Relaxed structures: Fm-3m AgCl(100) on I-4 Cu2ZnSnS4(001)

4 cells of AgCl(100) on 2 of Cu2ZnSnS4(001), with [01-1] along [110]; the film is strained by −1.9% and −1.9% in the plane and +2.1% along its normal. The learned potential PET-MAD placed the film on the substrate, for up to three pairs of terminations. DFT then relaxed up to 6 Å on each side of the interface, with the rest of the substrate held and the rest of the film rigid, and the same atoms of each slab alone.

The interface (32 Ag, 32 Cl, 20 Cu, 40 S, 10 Sn and 10 Zn atoms), relaxed in r2SCAN+rVV10:
144
Lattice="5.3958 5.3958 0 -5.3958 5.3958 0 0 0 61.44" pbc="T T F"
Sn -2.011 4.812 6.506
Cu -0.123 2.827 7.426
S 1.45 4.235 7.625
S 3.944 6.588 7.625
S -4.053 4.078 7.726
S -1.204 6.821 7.708
Zn 2.673 2.724 8.797
Cu 0.039 0.102 8.897
Zn 2.616 7.963 8.881
Cu -0.026 5.345 8.959
S 4.023 4.155 10.242
S -1.45 4.073 10.312
S 1.371 6.588 10.331
S -3.949 6.685 10.297
Sn 0.007 2.693 11.639
Sn -0.009 8.102 11.622
Cu -2.689 5.389 11.681
Cu 2.738 5.356 11.674
S -3.968 4.091 13.072
S 1.427 4.091 13.072
S -1.427 6.701 13.072
S 3.968 6.701 13.072
Zn 0 0 14.372
Cu -2.698 2.698 14.372
Cu 2.698 2.698 14.372
Zn 0 5.396 14.372
S 1.305 1.427 15.672
S -1.305 3.968 15.672
S 1.305 6.823 15.672
S -1.305 9.364 15.672
Cu 0 2.698 17.065
Sn -2.698 5.396 17.065
Sn 2.698 5.396 17.065
Cu 0 8.094 17.065
S -1.27 1.393 18.457
S 1.27 4.003 18.457
S -1.27 6.789 18.457
S 1.27 9.399 18.457
Cu 0 0 19.757
Zn -2.698 2.698 19.757
Zn 2.698 2.698 19.757
Cu 0 5.396 19.757
S -1.393 4.125 21.057
S 4.003 4.125 21.057
S -4.003 6.666 21.057
S 1.393 6.666 21.057
Sn 0 2.698 22.449
Cu -2.698 5.396 22.449
Cu 2.698 5.396 22.449
Sn 0 8.094 22.449
S -3.968 4.091 23.841
S 1.427 4.091 23.841
S -1.427 6.701 23.841
S 3.968 6.701 23.841
Zn 0 0 25.141
Cu -2.698 2.698 25.141
Cu 2.698 2.698 25.141
Zn 0 5.396 25.141
S 1.305 1.427 26.441
S -1.305 3.968 26.441
S 1.305 6.823 26.441
S -1.305 9.364 26.441
Cu -0.007 2.702 27.798
Sn 2.735 5.439 27.844
Cu 0.126 8.223 27.843
Sn -2.737 5.337 27.856
S 1.355 3.926 29.149
S -1.089 6.673 29.061
S -1.249 1.46 29.236
S 1.308 9.405 29.419
Zn -2.415 7.95 30.327
Cu 0.065 5.326 30.484
Cu 0.06 0.155 30.617
Zn -2.589 2.602 30.779
S 3.927 4.166 31.702
S 1.476 1.528 31.833
S -1.216 4.066 32.009
S 1.316 6.676 31.99
Sn 1.487 4.11 32.368
Cu -2.241 5.883 32.767
Ag -0.282 8.206 33.293
Ag -1.33 3.536 34.66
Cl 4.354 6.363 34.778
Ag 1.757 6.668 34.766
Cl 1.621 3.903 34.855
Cl -1.198 6.359 34.893
Ag -3.877 6.542 34.866
Cl 1.438 9.282 34.99
Ag -0.913 0.946 37.546
Cl -0.914 3.683 37.541
Cl 1.764 6.422 37.565
Ag -3.645 3.735 37.709
Ag 1.771 3.742 37.701
Ag -0.91 6.393 37.685
Cl -3.617 6.452 37.664
Cl -0.976 9.075 37.704
Cl -0.896 0.999 40.448
Cl -3.593 3.697 40.448
Ag -0.896 3.697 40.448
Cl 1.802 3.697 40.448
Ag -3.593 6.395 40.448
Cl -0.896 6.395 40.448
Ag 1.802 6.395 40.448
Ag -0.896 9.093 40.448
Ag -0.896 0.999 43.257
Ag -3.593 3.697 43.257
Cl -0.896 3.697 43.257
Ag 1.802 3.697 43.257
Cl -3.593 6.395 43.257
Ag -0.896 6.395 43.257
Cl 1.802 6.395 43.257
Cl -0.896 9.093 43.257
Cl -0.896 0.999 46.065
Cl -3.593 3.697 46.065
Ag -0.896 3.697 46.065
Cl 1.802 3.697 46.065
Ag -3.593 6.395 46.065
Cl -0.896 6.395 46.065
Ag 1.802 6.395 46.065
Ag -0.896 9.093 46.065
Ag -0.896 0.999 48.873
Ag -3.593 3.697 48.873
Cl -0.896 3.697 48.873
Ag 1.802 3.697 48.873
Cl -3.593 6.395 48.873
Ag -0.896 6.395 48.873
Cl 1.802 6.395 48.873
Cl -0.896 9.093 48.873
Cl -0.855 1.03 51.632
Cl -3.553 3.727 51.632
Cl 1.843 3.727 51.632
Cl -0.855 6.425 51.632
Ag -0.859 3.724 51.791
Ag -3.557 6.422 51.791
Ag 1.839 6.422 51.791
Ag -0.859 9.12 51.791
Ag -0.867 1.025 54.356
Ag -3.565 3.723 54.356
Ag 1.831 3.723 54.356
Ag -0.867 6.421 54.356
Cl -0.865 3.728 54.618
Cl -3.562 6.426 54.618
Cl 1.833 6.426 54.618
Cl -0.865 9.124 54.618

The strained slab of Fm-3m AgCl(100) alone (32 Ag and 32 Cl atoms), relaxed in r2SCAN+rVV10:
64
Lattice="5.3958 5.3958 0 -5.3958 5.3958 0 0 0 33.6" pbc="T T F"
Cl 1.4 4.35 6.835
Cl -1.296 7.051 6.837
Cl -1.004 1.355 6.893
Cl -3.695 4.058 6.897
Ag 1.521 1.569 7.278
Ag 4.189 4.227 7.265
Ag -1.171 4.258 7.264
Ag 1.49 6.927 7.264
Ag 2.149 3.608 9.544
Ag -0.548 6.304 9.528
Ag -0.55 0.911 9.694
Ag -3.249 3.609 9.697
Cl -0.546 3.62 9.867
Cl -3.239 6.319 9.867
Cl 2.132 6.302 9.865
Cl -0.565 9.002 9.867
Cl -0.565 0.918 12.617
Cl -3.263 3.616 12.617
Ag -0.565 3.616 12.617
Cl 2.133 3.616 12.617
Ag -3.263 6.314 12.617
Cl -0.565 6.314 12.617
Ag 2.132 6.314 12.617
Ag -0.565 9.012 12.617
Ag -0.565 0.918 15.426
Ag -3.263 3.616 15.426
Cl -0.565 3.616 15.426
Ag 2.133 3.616 15.426
Cl -3.263 6.314 15.426
Ag -0.565 6.314 15.426
Cl 2.132 6.314 15.426
Cl -0.565 9.012 15.426
Cl -0.565 0.918 18.234
Cl -3.263 3.616 18.234
Ag -0.565 3.616 18.234
Cl 2.133 3.616 18.234
Ag -3.263 6.314 18.234
Cl -0.565 6.314 18.234
Ag 2.132 6.314 18.234
Ag -0.565 9.012 18.234
Ag -0.565 0.918 21.043
Ag -3.263 3.616 21.043
Cl -0.565 3.616 21.043
Ag 2.133 3.616 21.043
Cl -3.263 6.314 21.043
Ag -0.565 6.314 21.043
Cl 2.132 6.314 21.043
Cl -0.565 9.012 21.043
Cl -0.525 0.948 23.802
Cl -3.223 3.646 23.802
Cl 2.173 3.646 23.802
Cl -0.525 6.344 23.802
Ag -0.529 3.643 23.96
Ag -3.227 6.341 23.96
Ag 2.169 6.341 23.96
Ag -0.529 9.039 23.96
Ag -0.537 0.944 26.525
Ag -3.235 3.642 26.525
Ag 2.161 3.642 26.525
Ag -0.537 6.34 26.525
Cl -0.534 3.647 26.787
Cl -3.232 6.345 26.787
Cl 2.163 6.345 26.787
Cl -0.534 9.043 26.787

The interface (32 Ag, 32 Cl, 20 Cu, 40 S, 10 Sn and 10 Zn atoms), relaxed in r2SCAN+rVV10:
144
Lattice="5.3958 5.3958 0 -5.3958 5.3958 0 0 0 61.44" pbc="T T F"
Cu 2.668 2.717 6.921
Zn 0.033 10.752 7.093
S -1.291 3.991 7.481
S 1.276 6.786 7.476
S 1.306 1.464 7.876
S -1.312 9.31 7.872
Cu -0.228 2.874 9.093
Sn -2.445 5.202 9.068
Sn 2.458 5.595 9.059
Cu 0.237 7.917 9.09
S -1.304 1.371 10.464
S 1.247 4.002 10.462
S -1.238 6.794 10.468
S 1.303 9.428 10.46
Zn 2.698 2.699 11.742
Zn -2.701 2.701 11.771
Cu 0.001 5.392 11.785
Cu 5.391 5.397 11.754
S -1.393 4.125 13.061
S 4.003 4.125 13.061
S -4.003 6.666 13.061
S 1.393 6.666 13.061
Sn 0 2.698 14.453
Cu -2.698 5.396 14.453
Cu 2.698 5.396 14.453
Sn 0 8.094 14.453
S -3.968 4.091 15.846
S 1.427 4.091 15.846
S -1.427 6.701 15.846
S 3.968 6.701 15.846
Zn 0 0 17.146
Cu -2.698 2.698 17.146
Cu 2.698 2.698 17.146
Zn 0 5.396 17.146
S 1.305 1.427 18.446
S -1.305 3.968 18.446
S 1.305 6.823 18.446
S -1.305 9.364 18.446
Cu 0 2.698 19.838
Sn -2.698 5.396 19.838
Sn 2.698 5.396 19.838
Cu 0 8.094 19.838
S -1.27 1.393 21.23
S 1.27 4.003 21.23
S -1.27 6.789 21.23
S 1.27 9.399 21.23
Cu 0 0 22.53
Zn -2.698 2.698 22.53
Zn 2.698 2.698 22.53
Cu 0 5.396 22.53
S -1.393 4.125 23.83
S 4.003 4.125 23.83
S -4.003 6.666 23.83
S 1.393 6.666 23.83
Sn 0 2.698 25.222
Cu -2.698 5.396 25.222
Cu 2.698 5.396 25.222
Sn 0 8.094 25.222
S -3.968 4.091 26.615
S 1.427 4.091 26.615
S -1.427 6.701 26.615
S 3.968 6.701 26.615
Cu -2.698 2.698 27.906
Cu 2.697 2.698 27.911
Zn 0 5.395 27.931
Zn 5.394 5.394 27.902
S 1.253 1.469 29.196
S -1.354 3.989 29.226
S 1.355 6.801 29.224
S -1.254 9.318 29.198
Cu -0.027 2.766 30.623
Sn 2.756 5.338 30.607
Sn -2.758 5.45 30.608
Cu 0.023 8.008 30.628
S -1.185 1.32 32.014
S 1.434 3.865 32.003
S -1.476 6.96 32.005
S 1.183 9.464 32.01
Cu -0.006 5.428 32.214
Zn 2.697 8.091 32.945
Ag 1.283 4.215 34.581
Ag -1.315 6.553 34.574
Cl -1.471 3.859 34.714
Ag -4.309 4.389 34.701
Ag 4.27 6.383 34.716
Cl 1.45 6.92 34.705
Cl 1.415 1.548 34.954
Cl -1.451 9.221 34.953
Cl 1.257 4.143 37.495
Cl -1.314 6.613 37.494
Cl 4.036 6.674 37.543
Ag 1.358 6.819 37.549
Cl 1.299 9.479 37.538
Ag 1.384 1.437 37.635
Ag -1.417 3.94 37.553
Ag -1.44 9.32 37.632
Cl 1.299 1.309 40.354
Cl -1.399 4.007 40.354
Ag 1.299 4.007 40.354
Cl 3.997 4.007 40.354
Ag -1.399 6.705 40.354
Cl 1.299 6.705 40.354
Ag 3.997 6.705 40.354
Ag 1.299 9.403 40.354
Ag 1.299 1.309 43.163
Ag -1.399 4.007 43.163
Cl 1.299 4.007 43.163
Ag 3.997 4.007 43.163
Cl -1.399 6.705 43.163
Ag 1.299 6.705 43.163
Cl 3.997 6.705 43.163
Cl 1.299 9.403 43.163
Cl 1.299 1.309 45.971
Cl -1.399 4.007 45.971
Ag 1.299 4.007 45.971
Cl 3.997 4.007 45.971
Ag -1.399 6.705 45.971
Cl 1.299 6.705 45.971
Ag 3.997 6.705 45.971
Ag 1.299 9.403 45.971
Ag 1.299 1.309 48.78
Ag -1.399 4.007 48.78
Cl 1.299 4.007 48.78
Ag 3.997 4.007 48.78
Cl -1.399 6.705 48.78
Ag 1.299 6.705 48.78
Cl 3.997 6.705 48.78
Cl 1.299 9.403 48.78
Cl 1.34 1.34 51.538
Cl -1.358 4.037 51.538
Cl 4.038 4.037 51.538
Cl 1.34 6.735 51.538
Ag 1.336 4.034 51.697
Ag -1.362 6.732 51.697
Ag 4.034 6.732 51.697
Ag 1.336 9.43 51.697
Ag 1.328 1.335 54.262
Ag -1.37 4.033 54.262
Ag 4.026 4.033 54.262
Ag 1.328 6.731 54.262
Cl 1.33 4.038 54.524
Cl -1.367 6.736 54.524
Cl 4.028 6.736 54.524
Cl 1.33 9.434 54.524
